Relaxed structures: In0.5625Ga0.4375As0.875P0.125/In0.375Al0.625As on InP(001)

Each layer is strained to the substrate's lattice, and an alloy is one quasirandom cell.

A superlattice of the two layers (Al15As45Ga9In24P3), relaxed in r2SCAN:
96
Lattice="8.3226 0 0 0 8.3226 0 0 0 34.8035" pbc="T T T"
Ga 4.191 8.255 0.648
In 8.3 8.259 0.636
In 8.256 4.243 0.744
In 4.22 4.231 0.787
As 2.178 8.285 2.046
As 6.151 8.21 2.14
As 2.066 4.175 2.246
P 6.248 4.281 2.329
In 6.221 2.065 3.646
Ga 6.226 6.261 3.65
In 2.1 2.001 3.678
In 2.091 6.302 3.725
As 4.284 6.332 5.148
As 8.197 6.344 5.123
As 8.312 1.972 5.215
As 4.17 1.982 5.264
In 8.279 4.187 6.634
Ga 4.207 8.274 6.643
Ga 8.274 8.288 6.617
In 4.196 4.201 6.655
As 2.068 8.209 7.943
As 2.077 4.272 8.15
As 6.253 8.312 8.058
As 6.236 4.161 8.259
In 2.098 2.022 9.491
Ga 6.235 2.018 9.493
Ga 2.038 6.299 9.506
Ga 6.28 6.295 9.514
P 8.316 6.273 10.791
As 8.213 2.069 10.901
As 4.166 6.359 10.85
As 4.28 1.961 10.965
In 4.234 4.198 12.346
In 8.24 4.247 12.35
Ga 4.211 8.28 12.386
In 8.288 8.255 12.377
As 2.183 0.002 13.771
As 2.084 4.148 13.796
P 6.225 4.273 13.922
As 6.153 8.21 13.903
In 6.214 2.123 15.328
In 2.119 6.238 15.326
Ga 6.199 6.19 15.32
In 2.113 2.073 15.366
As 8.222 6.161 16.718
As 4.259 6.23 16.837
As 8.314 2.158 16.884
As 4.176 2.08 16.984
Al 4.179 4.206 18.246
Al 8.304 4.217 18.211
Al 4.192 8.268 18.243
In 8.293 8.262 18.281
As 2.075 4.292 19.555
As 6.247 4.27 19.598
As 2.2 8.203 19.676
As 6.119 8.219 19.741
In 2.119 2.12 21.053
In 6.206 2.125 21.109
Al 2.114 6.208 21.104
Al 6.21 6.201 21.124
As 0.005 6.236 22.414
As 4.156 6.122 22.532
As 0.016 2.077 22.574
As 4.146 2.186 22.691
In 0.006 4.197 24.069
Al 4.157 4.19 24.069
In 0.004 8.278 24.065
In 4.158 8.281 24.066
As 2.19 4.177 25.538
As 6.133 4.176 25.532
As 6.244 8.319 25.648
As 2.079 8.318 25.654
Al 2.111 2.12 26.929
Al 6.212 2.12 26.929
Al 2.111 6.213 26.923
Al 6.211 6.214 26.923
As 0.002 2.207 28.24
As 0.003 6.12 28.196
As 4.159 2.087 28.345
As 4.157 6.245 28.304
Al 0.005 4.192 29.704
Al 4.158 4.191 29.681
In 0.01 8.302 29.65
Al 4.153 8.301 29.683
As 6.224 4.261 31.033
As 2.101 4.252 31.057
As 2.176 8.246 31.131
As 6.148 8.234 31.092
In 6.203 2.097 32.524
Al 2.116 6.231 32.531
Al 6.208 6.238 32.509
In 2.125 2.108 32.591
As 8.313 6.217 33.808
As 4.174 6.29 33.938
As 8.295 2.119 34.047
As 4.198 2.024 34.177
